Relaxed structures: Pm-3m MgAg(110) on C2/c Y2SiO5(20-1)

4 cells of MgAg(110) on 1 of Y2SiO5(20-1), with [001] along [010]; the film is strained by +2.0% and −3.8% in the plane and −0.2% along its normal. The learned potential PET-MAD placed the film on the substrate, for up to three pairs of terminations. DFT then relaxed up to 6 Å on each side of the interface, with the rest of the substrate held and the rest of the film rigid, and the same atoms of each slab alone.

The interface (20 Ag, 20 Mg, 60 O, 12 Si and 24 Y atoms), relaxed in r2SCAN+rVV10:
136
Lattice="6.704 0 0 -3.352 8.9375 0 0 0 46.08" pbc="T T F"
O 3.131 0.918 7.133
O 0.349 5.807 7.685
Y -1.746 5.235 8.072
O -1.769 7.508 8.089
O 3.585 3.387 8.167
Si 2.755 1.951 8.285
Y 0.362 7.988 8.261
O 2.525 8.719 8.508
O 1.224 2.347 8.758
O 3.182 6.132 9.104
Si 3.66 7.705 9.081
Y 5.622 1.935 9.152
Y 1.448 4.76 9.24
O 3.427 1.187 9.616
O -0.762 4.146 9.621
O 0.807 6.858 10.237
O -2.512 8.215 10.524
O -0.612 1.834 11.186
Y 1.714 1.258 11.33
O 1.453 3.858 11.511
Si 0.591 7.222 11.791
Y -0.814 4.036 11.857
O 3.839 4.965 11.958
O -0.071 8.68 12.067
O 3.361 2.421 12.414
O -0.438 6.15 12.444
Si 2.741 3.924 12.547
Y -2.503 7.116 12.532
O 1.938 7.293 12.742
Y 5.062 0.92 12.934
O 0.649 0.375 13.142
O -0.982 2.968 13.807
O 2.37 4.363 14.055
O 4.001 6.956 14.719
Y 1.71 6.412 14.928
O 5.29 0.038 15.12
Y 0.849 0.216 15.33
Si -0.611 3.407 15.315
O 2.914 1.182 15.418
O 0.008 4.911 15.448
O 0.438 2.356 15.983
O -0.008 7.564 15.953
Si 3.963 0.131 16.086
Y 2.503 3.322 16.072
O 4.766 3.5 16.282
Y -1.71 6.064 16.474
O 2.703 5.519 16.682
O -2.37 8.112 17.346
O 4.334 0.57 17.594
O 2.703 3.162 18.259
Y 4.994 2.618 18.467
O -1.938 5.182 18.659
Y 2.503 5.36 18.869
Si -2.741 8.551 18.854
O -0.008 1.117 18.988
O 0.438 6.325 18.957
O 0.009 3.771 19.492
O 2.914 7.5 19.522
Si -0.611 5.274 19.626
Y 0.849 8.466 19.611
O -1.414 8.643 19.821
Y 1.71 2.27 20.013
O 4.001 1.725 20.221
O 2.37 4.318 20.886
O -0.982 5.713 21.133
O 0.649 8.306 21.798
Y -1.642 7.761 22.006
O 1.938 1.388 22.198
Y 4.2 1.558 22.415
Si 2.757 4.756 22.392
O -0.431 2.521 22.524
O 3.366 6.264 22.511
O 3.345 8.92 23.049
O 3.814 3.713 23.062
Y -0.813 4.658 23.128
Si 0.629 1.479 23.194
O 1.437 4.843 23.364
Y 1.65 7.412 23.542
O -0.649 6.852 23.756
O 4.198 0.465 24.392
O 1.021 1.931 24.691
O -0.592 4.548 25.333
Y 1.684 4.005 25.582
O 1.459 6.513 25.714
Si 4.022 0.922 25.932
Y -0.884 6.696 25.895
O -2.854 7.784 25.969
O 3.254 2.369 26.113
O 3.536 5.253 26.499
O 5.459 1.228 26.607
Si 2.8 6.724 26.645
O -0.233 8.737 26.729
Y 0.953 0.98 26.776
Y 5.111 3.486 26.947
O 0.626 3.108 27.297
O 2.382 7.305 28.098
Mg 0.547 8.018 28.759
Mg 0.6 3.294 29.311
Ag -1.013 5.662 29.527
Mg 3.76 7.738 29.568
Ag 2.165 1.034 29.841
Ag 5.446 1.216 29.886
Mg 3.822 3.439 29.915
Ag 1.974 5.543 29.968
Ag -1.124 7.798 31.858
Ag 2.017 7.812 31.853
Ag 2.014 3.328 32.009
Mg 3.85 5.62 32.035
Mg 0.452 1.016 32.056
Mg 3.798 1.135 32.103
Ag -1.123 3.32 32.061
Mg 0.385 5.573 32.096
Ag 2.123 1.1 34.375
Ag 5.475 1.1 34.375
Mg 0.447 3.335 34.375
Mg 3.799 3.335 34.375
Ag -1.229 5.569 34.375
Ag 2.123 5.569 34.375
Mg -2.905 7.803 34.375
Mg 0.447 7.803 34.375
Mg 0.449 1.1 36.621
Mg 3.801 1.1 36.621
Mg 0.449 5.569 36.621
Mg 3.801 5.569 36.621
Ag -1.229 3.335 36.72
Ag 2.123 3.335 36.72
Ag -1.229 7.804 36.72
Ag 2.123 7.804 36.72
Ag 2.125 1.104 38.808
Ag 5.477 1.104 38.808
Ag -1.227 5.572 38.808
Ag 2.125 5.572 38.808
Mg 0.449 3.338 39.111
Mg 3.801 3.338 39.111
Mg -2.903 7.807 39.111
Mg 0.449 7.807 39.111

The strained slab of Pm-3m MgAg(110) alone (20 Ag and 20 Mg atoms), relaxed in r2SCAN+rVV10:
40
Lattice="6.704 0 0 -3.352 8.9375 0 0 0 23.04" pbc="T T F"
Mg 0.433 3.312 6.697
Mg 3.785 3.312 6.697
Mg 0.433 7.781 6.697
Mg 3.785 7.781 6.697
Ag 2.109 1.077 7
Ag 5.461 1.077 7
Ag -1.243 5.546 7
Ag 2.109 5.546 7
Ag 2.108 3.311 9.131
Ag 5.46 3.311 9.131
Ag -1.244 7.78 9.131
Ag 2.108 7.78 9.131
Mg 0.432 1.077 9.217
Mg 3.784 1.077 9.217
Mg 0.433 5.545 9.217
Mg 3.784 5.545 9.217
Ag 2.108 1.077 11.52
Ag 5.46 1.077 11.52
Mg 0.432 3.311 11.52
Mg 3.784 3.311 11.52
Ag -1.244 5.545 11.52
Ag 2.108 5.545 11.52
Mg 0.432 7.78 11.52
Mg 3.784 7.78 11.52
Mg 0.433 1.077 13.766
Mg 3.785 1.077 13.766
Mg 0.433 5.545 13.766
Mg 3.785 5.545 13.766
Ag 2.108 3.311 13.865
Ag 5.46 3.311 13.865
Ag -1.244 7.78 13.865
Ag 2.108 7.78 13.865
Ag 2.11 1.08 15.953
Ag 5.462 1.08 15.953
Ag -1.242 5.548 15.953
Ag 2.11 5.548 15.953
Mg 0.434 3.314 16.256
Mg 3.786 3.314 16.256
Mg -2.918 7.783 16.256
Mg 0.434 7.783 16.256
